Relaxed structures: P-6m2 WN(0001) on P63/mmc V2AlC(0001)

1 cell of WN(0001) on 1 of V2AlC(0001), with [11-20] along [11-20]; the film is strained by +1.2% and +1.2% in the plane and −0.8% along its normal. The learned potential PET-MAD placed the film on the substrate, for up to three pairs of terminations. DFT then relaxed up to 6 Å on each side of the interface, with the rest of the substrate held and the rest of the film rigid, and the same atoms of each slab alone.

The interface (2 Al, 2 C, 4 N, 4 V and 4 W atoms), relaxed in r2SCAN+rVV10:
16
Lattice="2.8797 0 0 -1.4399 2.4939 0 0 0 36" pbc="T T F"
Al 0.002 1.667 6.54
V 1.441 0.833 8.744
C 0 0.004 9.868
V 0 1.665 11
Al 1.44 0.831 13.148
V -0.002 1.664 15.292
C 2.879 0.001 16.416
V 1.439 0.832 17.55
W -0.003 1.664 19.764
N 1.437 0.833 21.218
W -0.009 1.668 22.593
N 1.439 0.832 24.017
W -0.006 1.666 25.438
N 1.435 0.835 26.79
W -0.002 1.668 28.335
N 1.44 0.838 29.448

The strained slab of P-6m2 WN(0001) alone (4 N and 4 W atoms), relaxed in r2SCAN+rVV10:
8
Lattice="2.8797 0 0 -1.4399 2.4939 0 0 0 23.04" pbc="T T F"
W -0.021 1.676 6.697
N 1.422 0.843 8.101
W -0.01 1.67 9.475
N 1.448 0.827 10.925
W 0.004 1.659 12.334
N 1.445 0.828 13.686
W 0.008 1.662 15.232
N 1.45 0.831 16.345

The interface (2 Al, 2 C, 4 N, 4 V and 4 W atoms), relaxed in r2SCAN+rVV10:
16
Lattice="2.8797 0 0 -1.4399 2.4939 0 0 0 35.84" pbc="T T F"
Al 0.002 1.667 6.828
V 1.441 0.833 9.032
C 0 0.004 10.156
V 0 1.665 11.288
Al 1.44 0.831 13.436
V -0.006 1.667 15.613
C 2.878 0.001 16.681
V 1.445 0.829 17.821
N -0.009 1.668 19.239
W 1.427 0.839 20.569
N -0.015 1.671 21.995
W 1.433 0.835 23.422
N -0.004 1.665 24.843
W 1.435 0.842 26.289
N -0.005 1.672 27.646
W 1.433 0.839 29.068

The strained slab of P-6m2 WN(0001) alone (4 N and 4 W atoms), relaxed in r2SCAN+rVV10:
8
Lattice="2.8797 0 0 -1.4399 2.4939 0 0 0 23.04" pbc="T T F"
N -0.003 1.659 6.707
W 1.432 0.83 7.812
N -0.008 1.659 9.345
W 1.431 0.827 10.704
N -0.012 1.661 12.116
W 1.427 0.838 13.562
N -0.013 1.667 14.919
W 1.425 0.835 16.341
